Relaxed structures from a DFT study of interstitial H in amorphous Ga-Zn oxide (Ga:Zn = 1:5)

They can include metastable forms and reference structures, such as a clean host or a free molecule. Learned potentials proposed many of the starting structures, and made any amorphous part.

A periodic cell (Ga12HO78Zn60, charge +1), relaxed in r2SCAN:
151
Lattice="12.4306 0 0 0 12.4306 0 0 0 12.4306" pbc="T T T"
O 6.391 6.346 0.119
O 4.71 3.188 0.213
O 10.974 1.233 0.515
Zn 5.007 5.133 0.713
Ga 7.682 7.49 0.72
Zn 5.82 1.67 0.752
O 9.234 6.524 0.774
Zn 3.121 2.361 0.905
O 5.493 10.352 0.868
Zn 0.423 1.397 0.974
Ga 3.916 11.27 0.982
Zn 10.072 2.877 1.112
Zn 0.441 7.156 1.123
Zn 9.84 12.17 1.124
O 0.873 9.072 1.164
O 4.192 0.662 1.376
O 10.042 10.182 1.528
O 0.539 12.116 1.929
O 1.604 2.663 2.029
O 3.847 7.886 1.971
H 1.438 11.722 2.038
O 11.22 4.188 2.146
Zn 10.36 6.009 2.242
Zn 11.712 9.523 2.203
O 7.356 8.47 2.26
Zn 5.388 9.042 2.339
O 8.272 12.049 2.251
Zn 0.747 4.359 2.383
O 4.572 4.962 2.521
O 1.641 6.053 2.495
Zn 2.337 9.05 2.496
O 3.015 10.884 2.55
O 11.572 7.476 2.64
O 6.196 1.923 2.732
O 8.942 2.633 2.728
Zn 8.42 10.174 2.751
Ga 3.488 6.391 2.938
Ga 7.869 1.166 3.093
Zn 4.732 0.681 3.194
Zn 5.512 3.619 3.5
O 9.079 6.008 3.741
Ga 0.05 12.337 3.738
Zn 11.194 3.029 3.855
Zn 8.549 4.136 3.879
Zn 7.954 7.557 3.877
O 11.064 1.053 4.011
Zn 2.067 2.394 3.971
Zn 0.452 6.975 3.969
O 12.014 10.538 3.993
O 5.224 9.646 4.155
O 1.761 8.339 4.304
O 1.6 0.604 4.395
O 0.617 3.681 4.377
O 3.864 3.04 4.543
Zn 3.765 10.833 4.456
O 8.758 9.283 4.626
O 3.997 6.541 4.735
O 7.946 0.571 4.887
O 6.881 3.988 4.862
Zn 10.502 9.763 4.883
O 4.924 0.123 4.954
O 10.112 3.918 5.256
Zn 5.186 8.184 5.319
Zn 9.813 0.958 5.4
Zn 10.191 5.888 5.35
Zn 3.924 4.731 5.527
O 6.908 7.271 5.515
Zn 0.91 9.648 5.485
O 12.155 6.186 5.639
O 2.475 10.781 5.894
Ga 6.527 0.1 5.976
Zn 4.45 1.876 5.965
Ga 0.667 4.556 5.979
Zn 2.609 7.257 5.978
Zn 6.58 5.501 6.103
Zn 1.738 0.12 6.269
Zn 7.728 3.008 6.463
O 2.282 5.261 6.453
Zn 8.272 8.279 6.532
O 11.567 9.464 6.457
O 12.335 0.104 6.949
O 6.208 1.797 6.864
O 9.741 7.03 6.866
O 2.901 1.513 6.979
O 9.335 1.929 6.951
Zn 10.553 3.441 7.122
Zn 11.667 7.635 7.114
O 4.381 8.264 7.095
O 1.549 8.365 7.158
O 4.931 4.827 7.278
O 6.406 11.359 7.335
O 0.133 3.478 7.399
Zn 3.091 9.707 7.383
O 7.838 4.74 7.467
Zn 11.271 11.074 7.457
O 9.572 11.421 8.124
Zn 0.03 1.546 8.188
Zn 3.226 4.944 8.227
Zn 9.321 5.778 8.326
O 7.592 8.761 8.3
Zn 7.881 10.662 8.419
Zn 5.641 8.169 8.479
Zn 9.486 0.85 8.553
Ga 3.237 1.541 8.734
Zn 6.349 4.952 8.72
Zn 6.273 1.875 8.829
O 10.503 4.362 8.813
O 11.986 6.981 8.927
Zn 1.447 7.712 8.928
Zn 5.214 11.521 8.904
Zn 0.082 4.96 8.96
O 3.474 10.676 8.978
O 1.932 5.83 9.26
O 4.745 0.889 9.445
O 1.553 1.134 9.43
O 6.364 6.677 9.542
O 11.048 1.409 9.604
O 3.093 3.276 9.568
O 7.97 1.314 9.652
O 6.243 3.521 10.011
Zn 7.973 7.805 9.985
O 9.508 6.595 10.216
O 6.779 11.136 10.197
Zn 10.754 3.177 10.366
Ga 1.528 2.705 10.53
O 4.955 8.786 10.51
Ga 3.335 9.685 10.529
O 0.166 3.821 10.599
Ga 11.295 7.243 10.624
O 1.899 8.542 10.639
Zn 4.49 3.825 10.822
Ga 7.802 0.011 11.006
Zn 1.821 12.3 11.017
Zn 11.117 0.103 11.063
Zn 7.727 2.811 11.055
Zn 5.18 6.941 11.108
Zn 1.991 6.234 11.175
O 11.127 8.915 11.237
O 0.18 11.42 11.174
O 3.8 5.625 11.542
Zn 6.236 9.874 11.612
O 9.384 11.674 11.569
O 9.383 3.56 11.749
Zn 9.189 5.42 11.706
O 7.892 8.746 11.743
Zn 0.48 9.626 11.728
O 0.15 6.464 11.797
O 3.11 11.056 11.773
O 1.843 1.647 12.001
Zn 9.628 9.729 12.051
O 7.363 1.288 12.25

A periodic cell (Ga12HO78Zn60, charge +1), relaxed in HSE06:
151
Lattice="12.4306 0 0 0 12.4306 0 0 0 12.4306" pbc="T T T"
O 6.392 6.344 0.125
O 4.701 3.19 0.218
O 10.975 1.232 0.521
Zn 5.818 1.679 0.748
Zn 4.994 5.138 0.715
Ga 7.677 7.489 0.723
O 9.219 6.516 0.776
Zn 3.12 2.334 0.9
O 5.486 10.349 0.866
Zn 0.424 1.39 0.985
Ga 3.915 11.266 0.976
Zn 10.07 2.88 1.105
Zn 0.441 7.167 1.117
Zn 9.826 12.167 1.12
O 0.864 9.079 1.159
O 4.202 0.651 1.37
O 10.039 10.183 1.527
O 1.61 2.661 2.03
O 3.838 7.886 1.975
O 0.553 12.122 1.952
O 11.22 4.187 2.143
H 1.448 11.731 2.063
Zn 10.353 6.012 2.238
Zn 11.71 9.526 2.208
O 7.351 8.465 2.258
Zn 5.382 9.041 2.339
O 8.27 12.054 2.261
Zn 0.748 4.353 2.377
O 4.581 4.98 2.527
O 1.642 6.049 2.487
Zn 2.332 9.055 2.49
O 3.02 10.888 2.545
O 11.572 7.472 2.628
O 6.2 1.927 2.725
O 8.936 2.636 2.722
Zn 8.423 10.172 2.751
Ga 3.483 6.395 2.939
Ga 7.869 1.173 3.089
Zn 4.76 0.672 3.182
Zn 5.507 3.62 3.5
O 9.081 6.012 3.74
Ga 0.045 12.338 3.751
Zn 11.2 3.036 3.856
Zn 8.552 4.141 3.874
Zn 7.96 7.566 3.878
O 11.068 1.06 4.025
Zn 2.06 2.396 3.973
Zn 0.452 6.973 3.953
O 12.003 10.545 3.999
O 5.218 9.632 4.156
O 1.75 8.338 4.302
O 1.583 0.614 4.411
O 0.619 3.691 4.374
O 3.865 3.043 4.545
Zn 3.769 10.825 4.457
O 8.767 9.288 4.62
O 3.983 6.54 4.732
O 4.935 0.12 4.945
O 7.937 0.579 4.881
O 6.885 3.991 4.853
Zn 10.507 9.763 4.908
O 10.111 3.917 5.254
Zn 10.191 5.885 5.345
Zn 5.188 8.173 5.324
Zn 9.794 0.97 5.39
Zn 3.91 4.735 5.531
O 6.912 7.267 5.512
Zn 0.915 9.646 5.494
O 12.154 6.186 5.63
O 2.48 10.78 5.894
Ga 6.526 0.108 5.977
Zn 4.445 1.863 5.955
Ga 0.659 4.559 5.975
Zn 2.602 7.258 5.977
Zn 6.586 5.496 6.098
Zn 1.742 0.116 6.276
Zn 7.721 3.012 6.461
O 2.269 5.261 6.452
Zn 8.266 8.264 6.539
O 11.572 9.464 6.472
O 6.206 1.799 6.861
O 9.334 1.932 6.949
O 9.739 7.023 6.862
O 12.352 0.083 6.982
O 2.91 1.509 6.987
Zn 10.553 3.437 7.12
Zn 11.658 7.629 7.111
O 4.391 8.267 7.098
O 1.559 8.372 7.163
O 4.925 4.837 7.274
O 6.416 11.378 7.338
O 0.128 3.478 7.388
Zn 3.1 9.707 7.381
O 7.834 4.741 7.469
Zn 11.292 11.057 7.506
O 9.58 11.417 8.134
Zn 0.036 1.537 8.199
Zn 3.211 4.932 8.218
Zn 9.323 5.774 8.328
O 7.597 8.766 8.303
Zn 7.883 10.667 8.421
Zn 9.488 0.849 8.547
Zn 5.644 8.176 8.489
Ga 3.239 1.548 8.737
Zn 6.343 4.954 8.714
Zn 6.274 1.872 8.829
O 10.509 4.365 8.806
O 11.982 6.984 8.925
Zn 1.438 7.71 8.925
Zn 5.22 11.529 8.91
Zn 0.082 4.957 8.962
O 3.493 10.663 8.98
O 1.928 5.832 9.254
O 4.743 0.894 9.439
O 1.564 1.14 9.435
O 6.369 6.677 9.54
O 7.97 1.306 9.649
O 11.044 1.412 9.604
O 3.093 3.275 9.575
O 6.244 3.523 10.005
Zn 7.974 7.806 9.989
O 9.512 6.595 10.217
O 6.781 11.138 10.206
Zn 10.76 3.182 10.359
Ga 1.532 2.701 10.532
O 4.954 8.781 10.52
Ga 3.34 9.683 10.529
O 0.174 3.816 10.596
Ga 11.295 7.246 10.618
O 1.904 8.547 10.629
Zn 4.496 3.818 10.827
Ga 7.804 0.011 11.003
Zn 7.73 2.8 11.046
Zn 1.818 12.297 11.021
Zn 11.115 0.108 11.069
Zn 5.192 6.933 11.109
Zn 1.995 6.24 11.161
O 11.123 8.916 11.223
O 0.178 11.421 11.161
O 3.804 5.623 11.536
Zn 6.237 9.869 11.614
O 9.38 11.678 11.57
O 9.38 3.566 11.737
Zn 9.181 5.425 11.705
O 7.893 8.742 11.748
Zn 0.477 9.625 11.716
O 0.149 6.472 11.789
O 3.111 11.051 11.771
O 1.834 1.646 12
Zn 9.631 9.729 12.052
O 7.349 1.285 12.235

A periodic cell (Ga12HO78Zn60, charge +1), relaxed in r2SCAN:
151
Lattice="12.4306 0 0 0 12.4306 0 0 0 12.4306" pbc="T T T"
O 6.311 6.388 0.093
O 4.733 3.165 0.203
H 0.095 11.741 0.252
Zn 4.995 5.101 0.689
Ga 7.609 7.512 0.731
Zn 5.825 1.651 0.788
O 9.178 6.574 0.796
Zn 0.319 1.702 0.947
Zn 3.139 2.379 0.928
O 5.503 10.388 0.88
Ga 3.911 11.286 1.022
Zn 9.993 2.993 1.084
Zn 0.513 7.127 1.124
O 0.859 9.077 1.168
Zn 10.096 11.995 1.342
O 4.179 0.679 1.411
O 9.976 9.974 1.549
O 12 0.006 1.695
O 1.608 2.731 2.015
O 3.839 7.895 1.969
O 11.199 4.215 2.207
Zn 10.312 6.02 2.24
Zn 11.665 9.385 2.222
O 7.296 8.458 2.289
O 8.419 12.037 2.308
Zn 0.71 4.397 2.445
Zn 5.346 9.077 2.362
O 4.602 4.952 2.518
O 1.672 6.051 2.488
Zn 2.325 9.072 2.505
O 11.61 7.403 2.63
O 3.126 10.83 2.607
O 8.953 2.654 2.716
O 6.225 1.884 2.761
Zn 8.366 10.137 2.763
Ga 3.52 6.391 2.927
Ga 7.922 1.157 3.097
Zn 4.729 0.673 3.227
Zn 5.526 3.592 3.501
Ga 12.34 12.36 3.522
O 9.074 6.012 3.773
Zn 2.046 2.363 3.944
Zn 11.156 3.034 3.903
Zn 8.557 4.135 3.91
Zn 7.929 7.549 3.894
O 12.002 10.54 3.896
Zn 0.474 6.95 3.984
O 11.026 1.092 4.14
O 1.503 0.552 4.178
O 5.299 9.641 4.2
O 1.755 8.337 4.299
O 0.612 3.655 4.391
O 3.851 3.005 4.525
Zn 3.818 10.8 4.492
O 8.751 9.268 4.648
O 3.998 6.539 4.731
Zn 10.493 9.79 4.825
O 7.951 0.604 4.909
O 6.88 3.98 4.874
O 4.925 0.116 4.989
O 10.092 3.922 5.332
Zn 5.191 8.163 5.336
Zn 10.185 5.893 5.386
Zn 0.897 9.682 5.416
Zn 9.795 0.98 5.505
Zn 3.926 4.718 5.494
O 6.914 7.261 5.549
O 12.159 6.176 5.641
O 2.459 10.789 5.863
Ga 6.537 0.121 5.989
Zn 4.423 1.87 5.984
Ga 0.662 4.547 5.981
Zn 2.608 7.26 5.991
Zn 1.658 0.123 6.082
Zn 6.584 5.492 6.12
O 2.289 5.243 6.428
O 11.567 9.497 6.396
Zn 7.702 3.022 6.492
Zn 8.289 8.27 6.551
O 12.335 0.109 6.924
O 2.831 1.461 6.935
O 6.18 1.806 6.884
O 9.775 7.045 6.902
O 9.286 1.947 7.038
Zn 11.724 7.675 7.095
O 4.33 8.273 7.088
Zn 10.508 3.454 7.23
O 4.946 4.814 7.247
O 1.513 8.357 7.159
O 0.114 3.489 7.41
Zn 3.034 9.728 7.382
Zn 11.256 11.086 7.416
O 6.5 11.387 7.357
O 7.861 4.757 7.499
Zn 0.061 1.553 8.14
Zn 3.239 4.907 8.192
O 7.551 8.774 8.299
O 9.648 11.422 8.275
Zn 9.372 5.772 8.36
Zn 5.599 8.174 8.464
Zn 7.946 10.657 8.457
Zn 9.518 0.875 8.629
Ga 3.23 1.437 8.683
Zn 6.349 4.962 8.726
Zn 6.302 1.846 8.85
Zn 0.058 4.97 8.915
O 11.992 6.983 8.914
O 3.548 10.73 8.926
Zn 5.309 11.522 8.908
O 10.531 4.346 8.956
Zn 1.47 7.699 8.96
O 1.952 5.831 9.205
O 4.751 0.868 9.434
O 1.558 1.047 9.464
O 3.112 3.209 9.483
O 11.13 1.475 9.564
O 6.285 6.686 9.551
O 7.99 1.295 9.72
O 6.23 3.506 9.984
Zn 7.893 7.823 9.988
O 9.486 6.689 10.192
O 6.857 11.144 10.255
Ga 1.579 2.673 10.491
O 1.795 8.827 10.479
O 4.909 8.794 10.531
Ga 3.343 9.771 10.484
Zn 10.891 3.193 10.624
O 0.382 3.973 10.647
Ga 11.275 7.304 10.583
Zn 4.482 3.755 10.794
Ga 7.866 0.015 11.109
Zn 11.057 0.337 11.131
Zn 7.703 2.83 11.071
Zn 1.788 5.737 11.141
Zn 5.037 6.918 11.093
O 11.126 9.011 11.144
Zn 1.882 12.36 11.106
O 3.712 5.518 11.524
Zn 6.211 9.879 11.623
Zn 9.098 5.538 11.672
O 7.867 8.759 11.749
Zn 0.484 9.536 11.727
O 0.149 11.569 11.698
O 9.481 11.75 11.739
O 9.249 3.708 11.759
O 0.119 6.532 11.777
O 3.112 11.084 11.794
O 1.878 1.685 12.01
Zn 9.608 9.724 12.052
O 7.379 1.312 12.302
O 11.157 1.955 12.34

A periodic cell (Ga12HO78Zn60, charge +1), relaxed in HSE06:
151
Lattice="12.4306 0 0 0 12.4306 0 0 0 12.4306" pbc="T T T"
O 6.31 6.386 0.099
O 4.725 3.168 0.21
H 0.087 11.745 0.256
Zn 4.98 5.108 0.694
Ga 7.605 7.51 0.734
Zn 5.825 1.663 0.784
O 9.16 6.561 0.8
Zn 0.32 1.69 0.949
Zn 3.139 2.354 0.929
O 5.502 10.383 0.877
Ga 3.917 11.281 1.015
Zn 9.996 3.013 1.076
Zn 0.512 7.137 1.119
O 0.855 9.081 1.163
Zn 10.087 11.986 1.344
O 4.191 0.668 1.406
O 9.974 9.973 1.547
O 11.994 0.003 1.702
O 1.61 2.724 2.015
O 3.831 7.891 1.973
O 11.2 4.221 2.207
Zn 10.309 6.03 2.24
Zn 11.667 9.392 2.223
O 7.292 8.452 2.286
O 8.418 12.04 2.321
Zn 0.714 4.387 2.442
Zn 5.34 9.075 2.362
O 4.602 4.965 2.524
O 1.669 6.047 2.481
Zn 2.324 9.076 2.501
O 11.609 7.407 2.62
O 3.14 10.828 2.6
O 8.95 2.657 2.709
O 6.231 1.889 2.753
Zn 8.368 10.133 2.765
Ga 3.511 6.393 2.931
Ga 7.925 1.164 3.091
Zn 4.762 0.662 3.216
Zn 5.52 3.594 3.502
Ga 12.332 12.36 3.527
O 9.075 6.016 3.772
Zn 2.038 2.362 3.945
Zn 11.16 3.041 3.904
Zn 8.56 4.14 3.905
Zn 7.931 7.556 3.897
O 11.991 10.544 3.899
Zn 0.472 6.951 3.969
O 1.487 0.554 4.186
O 11.031 1.099 4.15
O 5.292 9.626 4.202
O 1.746 8.336 4.297
O 0.614 3.662 4.391
O 3.851 3.007 4.529
Zn 3.823 10.793 4.492
O 8.758 9.272 4.643
O 3.984 6.536 4.73
Zn 10.499 9.787 4.846
O 7.941 0.613 4.901
O 6.883 3.984 4.866
O 4.938 0.112 4.981
O 10.09 3.922 5.33
Zn 5.191 8.151 5.341
Zn 10.186 5.889 5.38
Zn 0.903 9.677 5.425
Zn 9.775 0.993 5.49
Zn 3.911 4.721 5.5
O 6.915 7.256 5.548
O 12.159 6.175 5.631
O 2.464 10.787 5.862
Ga 6.538 0.129 5.991
Zn 4.421 1.856 5.973
Ga 0.655 4.549 5.977
Zn 2.604 7.261 5.996
Zn 1.663 0.118 6.085
Zn 6.588 5.486 6.118
O 2.276 5.242 6.43
O 11.571 9.496 6.408
Zn 7.699 3.026 6.49
Zn 8.283 8.256 6.557
O 2.84 1.457 6.942
O 6.18 1.808 6.881
O 9.774 7.038 6.898
O 12.356 0.088 6.955
O 9.287 1.949 7.034
Zn 11.718 7.668 7.093
O 4.335 8.272 7.091
Zn 10.51 3.449 7.229
O 4.939 4.825 7.246
O 1.519 8.363 7.163
O 0.111 3.489 7.4
Zn 3.042 9.729 7.38
O 6.507 11.405 7.36
O 7.858 4.758 7.502
Zn 11.28 11.07 7.458
Zn 0.067 1.545 8.148
Zn 3.222 4.898 8.188
O 7.555 8.779 8.301
O 9.652 11.419 8.272
Zn 9.375 5.771 8.363
Zn 5.601 8.178 8.472
Zn 7.945 10.662 8.458
Zn 9.519 0.871 8.619
Ga 3.23 1.444 8.685
Zn 6.342 4.963 8.722
Zn 6.302 1.847 8.851
O 10.538 4.35 8.948
Zn 0.057 4.969 8.917
O 11.986 6.988 8.914
O 3.565 10.718 8.929
Zn 5.313 11.53 8.911
Zn 1.459 7.702 8.961
O 1.946 5.836 9.202
O 4.749 0.874 9.426
O 1.568 1.053 9.471
O 3.113 3.209 9.49
O 11.127 1.474 9.563
O 6.287 6.686 9.55
O 7.991 1.286 9.716
O 6.233 3.508 9.981
Zn 7.893 7.824 9.989
O 9.489 6.69 10.195
O 6.858 11.146 10.262
Ga 1.586 2.671 10.495
O 1.793 8.845 10.467
O 4.902 8.79 10.539
Ga 3.345 9.771 10.485
Zn 10.898 3.193 10.619
O 0.393 3.969 10.645
Ga 11.275 7.309 10.58
Zn 4.49 3.749 10.802
Ga 7.867 0.015 11.105
Zn 11.055 0.348 11.139
Zn 7.711 2.82 11.06
Zn 1.787 5.732 11.131
Zn 5.047 6.914 11.097
O 11.124 9.012 11.136
Zn 1.88 12.36 11.115
O 3.715 5.516 11.52
Zn 6.212 9.872 11.622
O 9.25 3.711 11.746
Zn 9.092 5.541 11.673
Zn 0.482 9.54 11.721
O 0.149 11.578 11.707
O 9.479 11.756 11.738
O 0.117 6.539 11.771
O 7.868 8.754 11.753
O 3.117 11.084 11.792
O 1.878 1.686 12.009
Zn 9.61 9.726 12.051
O 7.367 1.308 12.286
O 11.161 1.961 12.344

A periodic cell (Ga12HO78Zn60, charge +1), relaxed in r2SCAN:
151
Lattice="12.4306 0 0 0 12.4306 0 0 0 12.4306" pbc="T T T"
O 6.359 6.374 0.067
O 4.768 3.168 0.216
H 0.121 11.718 0.303
Zn 5.026 5.116 0.686
Ga 7.654 7.5 0.712
Zn 5.868 1.651 0.794
O 9.227 6.57 0.772
O 5.531 10.366 0.849
Zn 3.172 2.388 0.949
Zn 0.341 1.698 0.992
Ga 3.949 11.278 1.01
Zn 10.022 2.977 1.102
Zn 0.527 7.088 1.138
O 0.863 9.044 1.169
O 4.217 0.672 1.4
Zn 10.096 11.98 1.362
O 9.996 9.961 1.55
O 11.957 0.054 1.779
O 1.643 2.725 2.041
O 3.846 7.869 1.957
O 11.192 4.168 2.246
Zn 10.326 5.976 2.235
Zn 11.675 9.351 2.234
O 7.312 8.44 2.268
Zn 5.361 9.051 2.331
O 8.413 12.014 2.304
Zn 0.68 4.355 2.51
O 4.635 4.956 2.515
O 1.679 6.004 2.505
Zn 2.34 9.059 2.489
O 11.619 7.369 2.635
O 3.144 10.813 2.58
O 6.27 1.877 2.766
O 9.023 2.596 2.772
Zn 8.37 10.12 2.763
Ga 3.526 6.372 2.929
Zn 4.748 0.691 3.217
Ga 7.959 1.122 3.151
Zn 5.544 3.583 3.489
Ga 12.277 12.343 3.612
O 9.072 5.998 3.753
Zn 8.584 4.114 3.927
Zn 7.923 7.526 3.877
O 12.016 10.492 3.912
Zn 2.046 2.327 3.961
Zn 11.081 2.873 4.004
Zn 0.494 6.929 3.984
O 1.466 0.531 4.212
O 5.325 9.632 4.167
O 1.779 8.313 4.283
O 10.932 0.942 4.373
O 0.564 3.568 4.419
O 3.854 3.002 4.51
Zn 3.833 10.783 4.457
O 8.761 9.237 4.636
O 4.016 6.532 4.731
Zn 10.505 9.74 4.827
O 7.894 0.508 4.924
O 6.888 3.971 4.867
O 4.857 0.128 4.977
O 10.108 3.957 5.335
Zn 5.211 8.172 5.327
Zn 10.208 5.903 5.354
Zn 0.929 9.649 5.413
Zn 3.943 4.712 5.487
O 6.925 7.253 5.544
O 12.187 6.156 5.639
Zn 9.68 0.566 5.76
O 2.495 10.753 5.845
Ga 6.455 0.099 5.975
Zn 4.422 1.911 5.996
Ga 0.666 4.511 5.976
Zn 2.627 7.237 5.984
Zn 1.746 0.1 6.099
Zn 6.596 5.484 6.114
O 2.296 5.21 6.414
O 11.587 9.441 6.397
Zn 7.709 3.012 6.473
Zn 8.322 8.242 6.53
O 6.173 1.794 6.88
O 9.797 7.018 6.899
O 2.858 1.471 6.971
O 9.273 1.995 7.011
O 0.07 0.051 7.054
Zn 11.746 7.626 7.095
O 4.383 8.279 7.089
Zn 10.524 3.443 7.205
O 4.957 4.795 7.245
O 1.557 8.341 7.152
Zn 11.335 11.08 7.316
O 6.388 11.346 7.321
O 0.13 3.471 7.426
Zn 3.079 9.72 7.377
O 7.864 4.757 7.492
O 9.528 11.653 7.556
Zn 0.106 1.562 8.172
Zn 3.249 4.88 8.186
Zn 7.968 10.728 8.246
O 7.643 8.829 8.279
Zn 9.385 5.736 8.352
Zn 5.666 8.211 8.451
Zn 9.533 0.933 8.596
Ga 3.255 1.425 8.719
Zn 6.364 4.971 8.724
Zn 6.315 1.845 8.84
Zn 0.074 4.948 8.923
O 12.023 6.96 8.914
O 3.544 10.732 8.932
Zn 5.314 11.509 8.947
O 10.543 4.313 8.961
Zn 1.499 7.685 8.95
O 1.976 5.815 9.202
O 4.781 0.863 9.47
O 1.587 1.05 9.51
O 3.141 3.205 9.51
O 6.352 6.715 9.521
O 11.13 1.412 9.567
O 8.008 1.262 9.698
O 6.263 3.505 9.976
Zn 7.963 7.854 9.96
O 9.518 6.674 10.183
O 6.918 11.118 10.198
Ga 1.614 2.677 10.531
O 1.824 8.792 10.489
O 4.941 8.798 10.506
Ga 3.36 9.756 10.481
Zn 10.912 3.17 10.626
O 0.39 3.954 10.646
Ga 11.303 7.289 10.579
Zn 4.521 3.75 10.804
Zn 7.73 2.812 11.059
Zn 1.838 5.769 11.137
Zn 5.097 6.919 11.064
O 11.152 9.013 11.104
Zn 1.903 12.359 11.139
Ga 7.886 12.42 11.092
Zn 11.093 0.337 11.181
O 3.761 5.532 11.512
Zn 6.255 9.874 11.592
Zn 9.119 5.517 11.656
O 7.907 8.755 11.736
Zn 0.509 9.51 11.732
O 9.506 11.727 11.715
O 9.266 3.685 11.774
O 0.153 6.53 11.774
O 3.128 11.067 11.794
O 0.172 11.555 11.755
O 1.901 1.682 12.048
Zn 9.647 9.707 12.057
O 7.399 1.29 12.277
O 11.197 1.957 12.344

A periodic cell (Ga12HO78Zn60, charge +1), relaxed in HSE06:
151
Lattice="12.4306 0 0 0 12.4306 0 0 0 12.4306" pbc="T T T"
O 6.355 6.373 0.076
O 4.761 3.168 0.222
H 0.113 11.721 0.302
Zn 5.01 5.12 0.692
Ga 7.645 7.499 0.715
Zn 5.87 1.662 0.795
O 9.205 6.556 0.778
O 5.529 10.363 0.85
Zn 3.173 2.359 0.948
Zn 0.344 1.684 0.99
Ga 3.953 11.275 1.006
Zn 10.025 2.996 1.093
Zn 0.527 7.098 1.132
O 0.86 9.049 1.162
O 4.23 0.661 1.399
Zn 10.089 11.97 1.364
O 9.994 9.959 1.546
O 11.955 0.047 1.78
O 1.644 2.717 2.038
O 3.839 7.865 1.961
O 11.193 4.177 2.24
Zn 10.323 5.987 2.235
Zn 11.678 9.358 2.232
O 7.308 8.434 2.266
Zn 5.354 9.05 2.334
O 8.416 12.017 2.32
Zn 0.685 4.345 2.503
O 4.634 4.965 2.521
O 1.676 6.001 2.497
Zn 2.34 9.061 2.484
O 11.619 7.375 2.624
O 3.156 10.811 2.575
O 6.281 1.88 2.763
O 9.023 2.602 2.765
Zn 8.373 10.115 2.764
Ga 3.518 6.374 2.932
Zn 4.788 0.677 3.208
Ga 7.969 1.129 3.151
Zn 5.54 3.584 3.492
Ga 12.274 12.34 3.61
O 9.076 6.004 3.753
Zn 8.589 4.122 3.921
Zn 7.927 7.532 3.879
O 12.006 10.495 3.912
Zn 2.039 2.327 3.959
Zn 11.085 2.881 4.002
Zn 0.493 6.93 3.968
O 1.453 0.534 4.218
O 5.315 9.617 4.171
O 1.772 8.312 4.281
O 10.938 0.946 4.369
O 0.566 3.575 4.416
O 3.856 3.003 4.515
Zn 3.836 10.778 4.459
O 8.771 9.239 4.632
O 4.003 6.528 4.729
Zn 10.513 9.734 4.847
O 7.896 0.521 4.925
O 6.894 3.975 4.86
O 4.878 0.121 4.971
O 10.107 3.957 5.335
Zn 5.21 8.158 5.332
Zn 10.211 5.9 5.352
Zn 0.935 9.646 5.419
Zn 3.929 4.713 5.494
O 6.928 7.248 5.543
O 12.189 6.157 5.629
Zn 9.681 0.588 5.754
O 2.497 10.754 5.847
Ga 6.466 0.109 5.98
Zn 4.42 1.89 5.984
Ga 0.659 4.513 5.971
Zn 2.621 7.236 5.986
Zn 1.739 0.096 6.101
Zn 6.601 5.479 6.112
O 2.284 5.209 6.416
O 11.594 9.446 6.41
Zn 7.707 3.017 6.472
Zn 8.317 8.229 6.534
O 6.174 1.798 6.878
O 9.8 7.014 6.895
O 2.864 1.464 6.974
O 9.275 1.999 7.014
O 0.069 0.041 7.066
Zn 11.744 7.624 7.093
O 4.387 8.28 7.092
Zn 10.526 3.443 7.204
O 4.951 4.808 7.245
O 1.562 8.345 7.157
O 6.401 11.366 7.329
O 0.127 3.472 7.415
Zn 3.083 9.721 7.375
Zn 11.342 11.07 7.357
O 7.862 4.759 7.496
O 9.537 11.645 7.575
Zn 0.108 1.554 8.176
Zn 3.234 4.872 8.181
O 7.645 8.83 8.28
Zn 7.966 10.728 8.254
Zn 9.388 5.74 8.355
Zn 5.664 8.21 8.459
Zn 9.53 0.932 8.592
Ga 3.254 1.433 8.717
Zn 6.359 4.972 8.719
Zn 6.313 1.846 8.842
Zn 0.075 4.948 8.924
O 12.018 6.965 8.913
O 3.559 10.719 8.936
Zn 5.316 11.517 8.95
O 10.551 4.32 8.953
Zn 1.489 7.687 8.953
O 1.971 5.82 9.199
O 4.776 0.869 9.46
O 1.594 1.055 9.512
O 3.142 3.203 9.515
O 6.35 6.713 9.523
O 11.127 1.413 9.565
O 8.007 1.253 9.696
O 6.264 3.507 9.973
Zn 7.96 7.852 9.962
O 9.52 6.676 10.187
O 6.915 11.121 10.21
Ga 1.619 2.672 10.532
O 1.821 8.811 10.478
O 4.934 8.793 10.517
Ga 3.362 9.757 10.484
Zn 10.92 3.172 10.621
O 0.404 3.951 10.646
Ga 11.303 7.294 10.575
Zn 4.527 3.743 10.812
Zn 7.735 2.803 11.05
Zn 1.833 5.756 11.127
Zn 5.102 6.913 11.07
O 11.148 9.015 11.094
Zn 1.9 12.356 11.144
Ga 7.884 12.422 11.092
Zn 11.088 0.347 11.185
O 3.76 5.525 11.509
Zn 6.252 9.866 11.595
Zn 9.113 5.521 11.658
O 7.906 8.749 11.74
Zn 0.505 9.514 11.724
O 9.503 11.733 11.712
O 9.267 3.689 11.758
O 0.149 6.535 11.767
O 3.134 11.069 11.792
O 0.171 11.563 11.758
O 1.901 1.68 12.043
Zn 9.646 9.708 12.054
O 7.387 1.288 12.264
O 11.201 1.961 12.348
